Relaxed structures: Ti2CF2

One point defect at a time was put into a sheet of Ti2CF2: C vacancy; Ti vacancy; F vacancy. The perfect cell has 45 atoms. Its lattice was held, and the atoms relaxed.

A sheet of Ti2CF2, relaxed in r2SCAN:
45
Lattice="9.1174 0 0 -4.5587 7.8959 0 0 0 17.7739" pbc="T T F"
F 0 1.755 6.516
F 3.039 1.755 6.516
F 6.078 1.755 6.516
F -1.52 4.387 6.516
F 1.52 4.387 6.516
F 4.559 4.387 6.516
F -3.039 7.019 6.516
F 0 7.019 6.516
F 3.039 7.019 6.516
Ti 1.52 0.877 7.75
Ti 4.559 0.877 7.75
Ti 7.598 0.877 7.75
Ti 0 3.509 7.75
Ti 3.039 3.509 7.75
Ti 6.078 3.509 7.75
Ti -1.52 6.141 7.75
Ti 1.52 6.141 7.75
Ti 4.559 6.141 7.75
C 0 0 8.887
C 3.039 0 8.887
C 6.078 0 8.887
C -1.52 2.632 8.887
C 1.52 2.632 8.887
C 4.559 2.632 8.887
C -3.039 5.264 8.887
C 0 5.264 8.887
C 3.039 5.264 8.887
Ti 0 1.755 10.023
Ti 3.039 1.755 10.023
Ti 6.078 1.755 10.023
Ti -1.52 4.387 10.023
Ti 1.52 4.387 10.023
Ti 4.559 4.387 10.023
Ti -3.039 7.019 10.023
Ti 0 7.019 10.023
Ti 3.039 7.019 10.023
F 1.52 0.877 11.258
F 4.559 0.877 11.258
F 7.598 0.877 11.258
F 0 3.509 11.258
F 3.039 3.509 11.258
F 6.078 3.509 11.258
F -1.52 6.141 11.258
F 1.52 6.141 11.258
F 4.559 6.141 11.258

A sheet of Ti2CF2, relaxed in PBEsol:
45
Lattice="9.0503 0 0 -4.5251 7.8378 0 0 0 17.7739" pbc="T T F"
F 0 1.742 6.517
F 3.017 1.742 6.517
F 6.034 1.742 6.517
F -1.508 4.354 6.517
F 1.508 4.354 6.517
F 4.525 4.354 6.517
F -3.017 6.967 6.517
F 0 6.967 6.517
F 3.017 6.967 6.517
Ti 1.508 0.871 7.753
Ti 4.525 0.871 7.753
Ti 7.542 0.871 7.753
Ti 0 3.483 7.753
Ti 3.017 3.483 7.753
Ti 6.034 3.483 7.753
Ti -1.508 6.096 7.753
Ti 1.508 6.096 7.753
Ti 4.525 6.096 7.753
C 0 0 8.887
C 3.017 0 8.887
C 6.034 0 8.887
C -1.508 2.613 8.887
C 1.508 2.613 8.887
C 4.525 2.613 8.887
C -3.017 5.225 8.887
C 0 5.225 8.887
C 3.017 5.225 8.887
Ti 0 1.742 10.021
Ti 3.017 1.742 10.021
Ti 6.034 1.742 10.021
Ti -1.508 4.354 10.021
Ti 1.508 4.354 10.021
Ti 4.525 4.354 10.021
Ti -3.017 6.967 10.021
Ti 0 6.967 10.021
Ti 3.017 6.967 10.021
F 1.508 0.871 11.257
F 4.525 0.871 11.257
F 7.542 0.871 11.257
F 0 3.483 11.257
F 3.017 3.483 11.257
F 6.034 3.483 11.257
F -1.508 6.096 11.257
F 1.508 6.096 11.257
F 4.525 6.096 11.257

A sheet of Ti2CF2, relaxed in r2SCAN+D3(BJ)-ATM:
45
Lattice="9.0924 0 0 -4.5462 7.8742 0 0 0 17.7739" pbc="T T F"
F 0 1.75 6.514
F 3.031 1.75 6.514
F 6.062 1.75 6.514
F -1.515 4.375 6.514
F 1.515 4.375 6.514
F 4.546 4.375 6.514
F -3.031 6.999 6.514
F 0 6.999 6.514
F 3.031 6.999 6.514
Ti 1.515 0.875 7.75
Ti 4.546 0.875 7.75
Ti 7.577 0.875 7.75
Ti 0 3.5 7.75
Ti 3.031 3.5 7.75
Ti 6.062 3.5 7.75
Ti -1.515 6.124 7.75
Ti 1.515 6.124 7.75
Ti 4.546 6.124 7.75
C 0 0 8.887
C 3.031 0 8.887
C 6.062 0 8.887
C -1.515 2.625 8.887
C 1.515 2.625 8.887
C 4.546 2.625 8.887
C -3.031 5.249 8.887
C 0 5.249 8.887
C 3.031 5.249 8.887
Ti 0 1.75 10.024
Ti 3.031 1.75 10.024
Ti 6.062 1.75 10.024
Ti -1.515 4.375 10.024
Ti 1.515 4.375 10.024
Ti 4.546 4.375 10.024
Ti -3.031 6.999 10.024
Ti 0 6.999 10.024
Ti 3.031 6.999 10.024
F 1.515 0.875 11.26
F 4.546 0.875 11.26
F 7.577 0.875 11.26
F 0 3.5 11.26
F 3.031 3.5 11.26
F 6.062 3.5 11.26
F -1.515 6.124 11.26
F 1.515 6.124 11.26
F 4.546 6.124 11.26

A neutral C vacancy in a sheet of Ti2CF2, 45-atom cell, relaxed in r2SCAN:
44
Lattice="9.1174 0 0 -4.5587 7.8959 0 0 0 17.7739" pbc="T T F"
F 0 1.723 6.497
F 3.045 1.758 6.525
F 6.072 1.758 6.525
F -1.52 4.387 6.521
F 1.52 4.387 6.521
F 4.559 4.38 6.525
F -3.067 7.034 6.497
F 0 7.019 6.521
F 3.067 7.034 6.497
Ti 1.531 0.884 7.726
Ti 7.586 0.884 7.726
Ti 4.559 6.128 7.726
Ti 4.559 0.855 7.758
Ti 0 3.466 7.751
Ti 3.02 3.52 7.758
Ti 6.097 3.52 7.758
Ti -1.557 6.163 7.751
Ti 1.557 6.163 7.751
C 3.034 0 8.887
C 6.083 0 8.887
C -1.517 2.628 8.887
C 1.517 2.628 8.887
C 4.559 2.632 8.901
C -3.042 5.268 8.887
C 0 5.264 8.873
C 3.042 5.268 8.887
Ti 3.001 1.733 10.023
Ti 6.116 1.733 10.023
Ti 0 1.768 10.048
Ti -1.538 4.376 10.016
Ti 1.538 4.376 10.016
Ti 4.559 4.43 10.023
Ti -3.027 7.012 10.048
Ti 0 7.04 10.016
Ti 3.027 7.012 10.048
F 0 3.516 11.249
F -1.514 6.138 11.249
F 1.513 6.138 11.249
F 1.492 0.861 11.277
F 4.559 0.877 11.253
F 7.625 0.861 11.277
F 3.039 3.509 11.253
F 6.078 3.509 11.253
F 4.559 6.173 11.277

A neutral C vacancy in a sheet of Ti2CF2, 45-atom cell, relaxed in PBEsol:
44
Lattice="9.0503 0 0 -4.5251 7.8378 0 0 0 17.7739" pbc="T T F"
F 0 1.708 6.501
F 3.02 1.744 6.525
F 6.03 1.744 6.525
F -1.509 4.354 6.521
F 1.509 4.354 6.521
F 4.525 4.35 6.525
F -3.046 6.984 6.501
F 0 6.968 6.521
F 3.046 6.984 6.501
Ti 1.526 0.881 7.726
Ti 7.524 0.881 7.726
Ti 4.525 6.075 7.726
Ti 4.525 0.85 7.763
Ti 0 3.444 7.754
Ti 2.999 3.494 7.763
Ti 6.052 3.494 7.763
Ti -1.543 6.116 7.754
Ti 1.543 6.116 7.754
C 3.008 0 8.887
C 6.042 0 8.887
C -1.504 2.605 8.887
C 1.504 2.605 8.887
C 4.525 2.613 8.901
C -3.021 5.233 8.887
C 0 5.225 8.873
C 3.021 5.233 8.887
Ti 2.982 1.722 10.02
Ti 6.068 1.722 10.02
Ti 0 1.762 10.048
Ti -1.526 4.344 10.011
Ti 1.526 4.344 10.011
Ti 4.525 4.394 10.02
Ti -2.999 6.957 10.048
Ti 0 6.988 10.011
Ti 2.999 6.957 10.048
F 0 3.487 11.249
F -1.505 6.094 11.249
F 1.505 6.094 11.249
F 1.48 0.854 11.273
F 4.525 0.87 11.253
F 7.571 0.854 11.273
F 3.016 3.484 11.253
F 6.034 3.484 11.253
F 4.525 6.129 11.273

A neutral C vacancy in a sheet of Ti2CF2, 45-atom cell, relaxed in r2SCAN+D3(BJ)-ATM:
44
Lattice="9.0924 0 0 -4.5462 7.8742 0 0 0 17.7739" pbc="T T F"
F 0 1.741 6.486
F 3.033 1.751 6.523
F 6.059 1.751 6.523
F -1.516 4.374 6.521
F 1.516 4.374 6.521
F 4.546 4.372 6.523
F -3.039 7.004 6.486
F 0 7 6.521
F 3.039 7.004 6.486
Ti 1.505 0.869 7.72
Ti 7.588 0.869 7.72
Ti 4.546 6.137 7.72
Ti 4.546 0.859 7.757
Ti 0 3.46 7.753
Ti 3.017 3.508 7.757
Ti 6.076 3.508 7.757
Ti -1.55 6.144 7.753
Ti 1.55 6.144 7.753
C 3.022 0 8.887
C 6.071 0 8.887
C -1.511 2.617 8.887
C 1.511 2.617 8.887
C 4.546 2.625 8.899
C 0 5.249 8.875
C -3.035 5.257 8.887
C 3.035 5.257 8.887
Ti 2.996 1.73 10.021
Ti 6.096 1.73 10.021
Ti -1.53 4.366 10.017
Ti 1.53 4.366 10.017
Ti 4.546 4.414 10.021
Ti 0 7.016 10.017
Ti 0 1.738 10.054
Ti -3.041 7.005 10.054
Ti 3.041 7.005 10.054
F 1.507 0.87 11.288
F 4.546 0.875 11.253
F 7.585 0.87 11.288
F 0 3.503 11.251
F 3.03 3.5 11.253
F 6.062 3.5 11.253
F -1.513 6.123 11.251
F 1.513 6.123 11.251
F 4.546 6.134 11.288

A neutral Ti vacancy in a sheet of Ti2CF2, 45-atom cell, relaxed in r2SCAN:
44
Lattice="9.1174 0 0 -4.5587 7.8959 0 0 0 17.7739" pbc="T T F"
F 4.559 4.387 6.434
F 0 1.755 6.509
F 3.036 1.764 6.526
F 6.081 1.764 6.526
F -1.527 4.379 6.526
F 1.527 4.379 6.526
F -3.049 7.016 6.526
F 0 7.019 6.53
F 3.049 7.016 6.526
Ti 4.559 0.893 7.749
Ti 3.087 3.537 7.726
Ti 6.031 3.537 7.726
Ti -1.533 6.134 7.749
Ti 1.533 6.134 7.749
Ti 4.559 6.086 7.726
Ti 1.47 0.906 7.782
Ti 7.647 0.906 7.782
Ti 0 3.452 7.782
C 3.037 0.002 8.873
C 6.081 0.002 8.873
C 4.559 2.621 8.905
C 1.557 2.653 8.854
C 7.561 2.653 8.854
C -3.029 5.27 8.905
C 0 5.261 8.873
C 3.029 5.27 8.905
C 4.559 7.853 8.854
Ti 2.973 1.746 10.044
Ti 6.145 1.746 10.044
Ti -1.479 4.333 10.044
Ti 1.479 4.333 10.044
Ti 4.559 4.387 10.019
Ti 0 7.019 10.026
Ti -3.065 7.08 10.044
Ti 3.065 7.08 10.044
F 4.559 0.86 11.217
F -1.505 6.15 11.217
F 1.505 6.15 11.217
F 1.777 0.729 11.29
F 7.341 0.729 11.29
F 3.027 3.502 11.251
F 6.09 3.502 11.251
F 0 3.806 11.29
F 4.559 6.155 11.251

A neutral Ti vacancy in a sheet of Ti2CF2, 45-atom cell, relaxed in PBEsol:
44
Lattice="9.0503 0 0 -4.5251 7.8378 0 0 0 17.7739" pbc="T T F"
F 4.525 4.354 6.448
F 0 1.742 6.508
F 3.016 1.753 6.526
F 6.035 1.753 6.526
F -1.518 4.347 6.526
F 1.518 4.347 6.526
F -3.027 6.962 6.526
F 0 6.967 6.528
F 3.027 6.962 6.526
Ti 3.06 3.508 7.733
Ti 5.99 3.508 7.733
Ti 4.525 6.046 7.733
Ti 1.462 0.897 7.778
Ti 4.525 0.885 7.752
Ti 7.588 0.897 7.778
Ti 0 3.43 7.778
Ti -1.521 6.089 7.752
Ti 1.521 6.089 7.752
C 3.012 0.003 8.872
C 6.038 0.003 8.872
C 1.533 2.627 8.862
C 4.525 2.603 8.907
C 7.517 2.627 8.862
C -3.009 5.23 8.907
C 0 5.22 8.872
C 3.009 5.23 8.907
C 4.525 7.809 8.862
Ti 2.956 1.732 10.039
Ti 6.095 1.732 10.039
Ti -1.469 4.306 10.039
Ti 1.469 4.306 10.039
Ti 4.525 4.354 10.02
Ti -3.039 7.025 10.039
Ti 0 6.967 10.021
Ti 3.039 7.025 10.039
F 4.525 0.85 11.22
F 3.004 3.476 11.249
F 6.047 3.476 11.249
F -1.49 6.107 11.22
F 1.49 6.107 11.22
F 4.525 6.111 11.249
F 1.755 0.728 11.282
F 7.295 0.728 11.282
F 0 3.769 11.282

A neutral Ti vacancy in a sheet of Ti2CF2, 45-atom cell, relaxed in r2SCAN+D3(BJ)-ATM:
44
Lattice="9.0924 0 0 -4.5462 7.8742 0 0 0 17.7739" pbc="T T F"
F 4.546 4.375 6.434
F 0 1.75 6.507
F 3.028 1.759 6.524
F 6.065 1.759 6.524
F -1.522 4.367 6.524
F 1.522 4.367 6.524
F -3.041 6.997 6.524
F 0 6.999 6.528
F 3.041 6.997 6.524
Ti 4.546 0.89 7.749
Ti 3.078 3.527 7.726
Ti 6.014 3.527 7.726
Ti -1.529 6.117 7.749
Ti 1.529 6.117 7.749
Ti 4.546 6.07 7.726
Ti 1.467 0.903 7.781
Ti 7.626 0.903 7.781
Ti 0 3.444 7.781
C 3.028 0.002 8.874
C 6.065 0.002 8.874
C 1.55 2.645 8.855
C 4.546 2.613 8.905
C 7.542 2.645 8.855
C 0 5.246 8.874
C -3.021 5.255 8.905
C 3.021 5.255 8.905
C 4.546 7.834 8.855
Ti 2.964 1.742 10.044
Ti 6.128 1.742 10.044
Ti -1.475 4.321 10.044
Ti 1.475 4.321 10.044
Ti 4.546 4.375 10.02
Ti 0 6.999 10.027
Ti -3.057 7.061 10.044
Ti 3.057 7.061 10.044
F 4.546 0.859 11.22
F -1.501 6.133 11.22
F 1.501 6.133 11.22
F 1.765 0.731 11.289
F 7.327 0.731 11.289
F 3.019 3.493 11.252
F 6.073 3.493 11.252
F 0 3.788 11.289
F 4.546 6.138 11.252

A neutral F vacancy in a sheet of Ti2CF2, 45-atom cell, relaxed in r2SCAN:
44
Lattice="9.1174 0 0 -4.5587 7.8959 0 0 0 17.7739" pbc="T T F"
F 0.004 1.752 6.519
F 3.035 1.752 6.519
F 6.078 1.757 6.509
F -1.522 4.385 6.509
F 1.52 4.393 6.511
F 4.561 4.385 6.509
F -3.039 7.024 6.519
F 0.005 7.016 6.511
F 3.034 7.016 6.511
Ti 4.558 0.87 7.744
Ti 7.599 0.87 7.744
Ti 0.007 3.512 7.744
Ti 3.033 3.512 7.744
Ti 6.078 3.509 7.733
Ti -1.514 6.145 7.744
Ti 4.553 6.145 7.744
Ti 1.52 0.877 7.761
Ti 1.52 6.141 7.756
C 3.04 -0.001 8.889
C 6.078 0 8.891
C 9.116 -0.001 8.889
C -1.501 2.621 8.88
C 1.52 2.633 8.889
C 4.54 2.621 8.88
C -3.039 5.285 8.88
C 0 5.264 8.891
C 3.039 5.264 8.891
Ti -0.021 1.767 10.026
Ti 3.06 1.767 10.026
Ti 6.078 1.765 10.011
Ti -1.529 4.381 10.011
Ti 1.52 4.378 10.03
Ti 4.568 4.381 10.011
Ti -3.039 6.995 10.026
Ti -0.008 7.023 10.03
Ti 3.047 7.023 10.03
F 4.556 0.888 11.267
F 7.601 0.888 11.267
F -0.008 3.501 11.267
F 3.047 3.501 11.267
F 6.078 3.509 11.253
F -1.53 6.139 11.267
F 1.52 6.141 11.263
F 4.569 6.139 11.267

A neutral F vacancy in a sheet of Ti2CF2, 45-atom cell, relaxed in PBEsol:
44
Lattice="9.0503 0 0 -4.5251 7.8378 0 0 0 17.7739" pbc="T T F"
F 0.005 1.739 6.521
F 3.012 1.739 6.521
F 6.034 1.744 6.51
F -1.51 4.353 6.51
F 1.508 4.36 6.512
F 4.527 4.353 6.51
F -3.017 6.973 6.521
F 0.005 6.964 6.512
F 3.012 6.964 6.512
Ti 4.524 0.862 7.747
Ti 7.543 0.862 7.747
Ti 0.008 3.487 7.747
Ti 3.009 3.487 7.747
Ti 6.034 3.483 7.736
Ti -1.501 6.101 7.747
Ti 4.518 6.101 7.747
Ti 1.508 0.871 7.767
Ti 1.508 6.096 7.759
C 0 0 8.892
C 3.016 0 8.892
C -1.495 2.605 8.877
C 1.508 2.612 8.892
C 4.512 2.605 8.877
C -3.017 5.241 8.877
C 0.001 5.226 8.891
C 3.016 5.226 8.891
C 1.508 7.837 8.891
Ti 6.034 1.749 10.01
Ti -0.034 1.762 10.016
Ti 3.051 1.762 10.016
Ti 1.508 4.345 10.027
Ti -1.515 4.35 10.01
Ti 4.532 4.35 10.01
Ti -3.017 6.927 10.016
Ti -0.008 6.972 10.027
Ti 3.025 6.972 10.027
F 4.518 0.882 11.268
F 7.549 0.882 11.268
F -0.006 3.472 11.268
F 3.023 3.472 11.268
F 6.034 3.483 11.251
F -1.521 6.097 11.268
F 1.508 6.096 11.262
F 4.538 6.097 11.268

A neutral F vacancy in a sheet of Ti2CF2, 45-atom cell, relaxed in r2SCAN+D3(BJ)-ATM:
44
Lattice="9.0924 0 0 -4.5462 7.8742 0 0 0 17.7739" pbc="T T F"
F 0.004 1.748 6.516
F 3.027 1.748 6.516
F 6.062 1.753 6.507
F -1.518 4.373 6.507
F 1.515 4.381 6.509
F 4.549 4.373 6.507
F -3.031 7.004 6.516
F 0.005 6.996 6.509
F 3.026 6.996 6.509
Ti 4.546 0.868 7.744
Ti 7.577 0.868 7.744
Ti 0.006 3.503 7.744
Ti 3.025 3.503 7.744
Ti 6.062 3.5 7.733
Ti -1.51 6.128 7.744
Ti 4.54 6.128 7.744
Ti 1.515 0.875 7.76
Ti 1.515 6.124 7.755
C 3.032 -0.001 8.889
C 6.062 0 8.891
C 9.092 -0.001 8.889
C -1.497 2.614 8.881
C 1.515 2.626 8.889
C 4.528 2.614 8.881
C 0 5.25 8.891
C 3.03 5.25 8.891
C -3.031 5.271 8.881
Ti -0.019 1.761 10.027
Ti 3.05 1.761 10.027
Ti 6.062 1.76 10.012
Ti -1.524 4.369 10.012
Ti 1.515 4.366 10.03
Ti 4.555 4.369 10.012
Ti -3.031 6.978 10.027
Ti -0.008 7.004 10.03
Ti 3.039 7.004 10.03
F 4.543 0.885 11.269
F 7.58 0.885 11.269
F -0.007 3.492 11.269
F 3.038 3.492 11.269
F 6.062 3.5 11.255
F -1.526 6.122 11.269
F 1.515 6.124 11.265
F 4.557 6.122 11.269
